Relaxed structures from a DFT study of gaseous SiMe2(NMe2)2; name: bis(dimethylamino)dimethylsilane

They can include metastable forms and fragments. An ion may have rearranged or come apart. Learned potentials proposed many of the starting structures.

The neutral form of SiMe2(NMe2)2 (6 C, 18 H, 2 N and 1 Si atoms, singlet), relaxed in ωB97X-D3(BJ):
27
pbc="F F F"
Si 0.371 -0.434 -0.005
C 2.218 -0.299 0.279
H 2.523 0.734 0.511
H 2.741 -0.602 -0.643
H 2.574 -0.953 1.091
C -0.051 -2.233 -0.311
H 0.179 -2.81 0.599
H -1.121 -2.372 -0.532
H 0.531 -2.675 -1.136
C 0.139 0.278 2.701
N -0.431 0.224 1.373
C -1.875 0.35 1.366
H 1.235 0.22 2.66
H -0.22 -0.547 3.35
H -0.125 1.227 3.205
H -2.25 0.327 0.332
H -2.191 1.31 1.817
H -2.372 -0.462 1.934
C -0.328 -0.055 -2.699
N -0.172 0.481 -1.364
C -0.075 1.927 -1.337
H -1.231 0.359 -3.186
H 0.535 0.182 -3.354
H -0.438 -1.148 -2.672
H -0.98 2.392 -1.771
H 0.018 2.278 -0.299
H 0.798 2.301 -1.909

The cation of SiMe2(NMe2)2 (6 C, 18 H, 2 N and 1 Si atoms, charge +1, doublet), relaxed in ωB97X-D3(BJ):
27
pbc="F F F"
Si -0.12 0.418 -0.818
C -1.718 0.415 -1.734
H -1.558 -0.026 -2.732
H -2.541 -0.129 -1.254
H -2.045 1.457 -1.887
C 1.214 1.34 -1.692
H 1.369 0.888 -2.686
H 2.185 1.371 -1.18
H 0.883 2.379 -1.854
C -1.504 0.638 1.619
N -0.315 0.961 0.849
C 0.824 1.361 1.656
H -2.345 0.393 0.96
H -1.315 -0.212 2.301
H -1.784 1.506 2.238
H 0.546 2.233 2.271
H 1.676 1.637 1.024
H 1.127 0.55 2.343
C 1.749 -1.493 0.051
N 0.386 -1.208 -0.364
C -0.576 -2.224 0.026
H 2.44 -0.723 -0.312
H 1.823 -1.558 1.152
H 2.061 -2.466 -0.362
H -0.268 -3.197 -0.391
H -1.577 -1.983 -0.351
H -0.617 -2.329 1.126
